Relaxed point defects in NiGa (Pm-3m)

Each is one defect in a periodic cell, named by the atoms that it adds and removes. Nearby atoms may have rearranged, and its site needn't be the most stable one. Unless it was free, the lattice is the bulk crystal's, which may come from another functional.

One Ni vacancy (Ga32Ni31), relaxed in r2SCAN:
63
Lattice="5.7557 -5.7557 -5.7557 5.7557 5.7557 -5.7557 5.7557 5.7557 5.7557" pbc="T T T"
Ni 8.674 0 -8.674
Ga 7.209 -1.43 -7.209
Ga 7.209 1.43 -7.209
Ga 10.058 1.453 -7.185
Ni 5.756 -2.829 -5.756
Ni 5.756 0 -5.756
Ni 8.634 0 -5.756
Ni 5.756 2.829 -5.756
Ni 8.594 2.918 -5.756
Ni 11.511 2.878 -5.756
Ga 4.363 -4.363 -4.363
Ga 4.363 4.363 -4.363
Ga 7.149 4.363 -4.363
Ga 4.302 -1.43 -4.302
Ga 7.209 -1.43 -4.302
Ga 4.302 1.43 -4.302
Ga 7.209 1.43 -4.302
Ga 10.058 1.453 -4.326
Ga 10.082 4.302 -4.302
Ga 12.941 4.302 -4.302
Ni 2.878 -2.878 -2.878
Ni 5.756 -2.918 -2.918
Ni 5.756 0 -2.878
Ni 2.878 2.878 -2.878
Ni 5.756 2.918 -2.918
Ni 8.634 2.878 -2.878
Ni 8.594 5.756 -2.918
Ni 11.511 5.756 -2.878
Ni 2.838 0 -2.838
Ni 8.674 0 -2.838
Ni 11.511 2.838 -2.838
Ni 5.756 5.756 -2.829
Ga 4.326 -1.453 -1.453
Ga 7.185 -1.453 -1.453
Ga 4.326 1.453 -1.453
Ga 7.185 1.453 -1.453
Ga 10.058 4.326 -1.453
Ga 10.058 7.185 -1.453
Ga 1.393 -1.393 -1.393
Ga 1.393 1.393 -1.393
Ga 10.118 1.393 -1.393
Ga 4.302 4.302 -1.43
Ga 7.209 4.302 -1.43
Ga 7.209 7.209 -1.43
Ni 2.927 0 0
Ni 5.756 0 0
Ni 8.585 0 0
Ni 2.838 2.838 0
Ni 8.674 2.838 0
Ni 5.756 2.878 0
Ni 5.756 5.756 0
Ni 8.634 5.756 0
Ni 8.674 8.674 0
Ga 1.393 1.393 1.393
Ga 4.302 4.302 1.43
Ga 7.209 4.302 1.43
Ga 7.209 7.209 1.43
Ga 4.326 1.453 1.453
Ga 7.185 1.453 1.453
Ni 5.756 5.756 2.829
Ni 2.878 2.878 2.878
Ni 5.756 2.918 2.918
Ga 4.363 4.363 4.363

One Ga vacancy (Ga31Ni32), relaxed in r2SCAN:
63
Lattice="5.7557 -5.7557 -5.7557 5.7557 5.7557 -5.7557 5.7557 5.7557 5.7557" pbc="T T T"
Ga 10.183 1.436 -10.069
Ni 8.656 -0.019 -8.614
Ga 7.23 -1.448 -7.185
Ga 10.075 1.449 -7.197
Ni 11.534 2.854 -5.77
Ni 8.683 5.651 -5.805
Ni 5.831 -0.052 -5.725
Ni 8.621 0.034 -5.743
Ni 5.778 2.892 -5.731
Ni 8.624 2.883 -5.746
Ni 14.403 5.778 -5.731
Ga 7.283 -1.663 -4.405
Ga 4.335 1.424 -4.327
Ga 10.09 1.45 -4.301
Ga 7.185 1.454 -4.307
Ga 10.109 4.292 -4.304
Ga 12.935 4.335 -4.327
Ga 7.191 4.428 -4.313
Ga 12.966 7.185 -4.307
Ni 8.603 -0.052 -2.953
Ni 5.763 -2.841 -2.885
Ni 5.791 -0.02 -2.913
Ni 5.737 2.9 -2.859
Ni 8.609 2.892 -2.9
Ni 8.67 5.763 -2.885
Ni 11.491 5.791 -2.913
Ni 14.403 8.61 -2.9
Ni 2.847 0.075 -2.826
Ni 11.587 2.848 -2.826
Ni 5.723 5.723 -2.845
Ni 8.683 8.683 -2.773
Ga 4.343 -1.446 -1.465
Ga 7.205 1.424 -1.456
Ga 10.048 1.427 -1.475
Ga 10.066 4.344 -1.465
Ga 7.191 7.191 -1.549
Ga 12.935 7.206 -1.456
Ga 7.182 -1.402 -1.414
Ga 4.307 1.474 -1.429
Ga 4.266 4.266 -1.388
Ga 7.204 4.32 -1.441
Ga 10.109 7.183 -1.414
Ga 1.527 1.528 -1.215
Ni 5.704 0.075 0.031
Ni 5.789 2.865 0.013
Ni 8.639 2.869 0.01
Ni 11.406 2.927 -0.049
Ni 5.737 5.737 -0.022
Ni 8.609 5.778 -0.014
Ni 8.624 8.624 -0.005
Ni 1.496 1.497 1.382
Ga 4.093 1.528 1.351
Ga 4.307 4.308 1.404
Ga 7.185 7.185 1.424
Ga 10.075 10.075 1.429
Ga 7.205 4.335 1.455
Ga 10.048 4.354 1.451
Ni 5.704 2.848 2.803
Ni 8.621 8.621 2.845
Ni 5.791 5.791 2.898
Ga 4.343 4.344 4.324
Ga 7.182 4.292 4.28
Ni 5.763 5.763 5.72
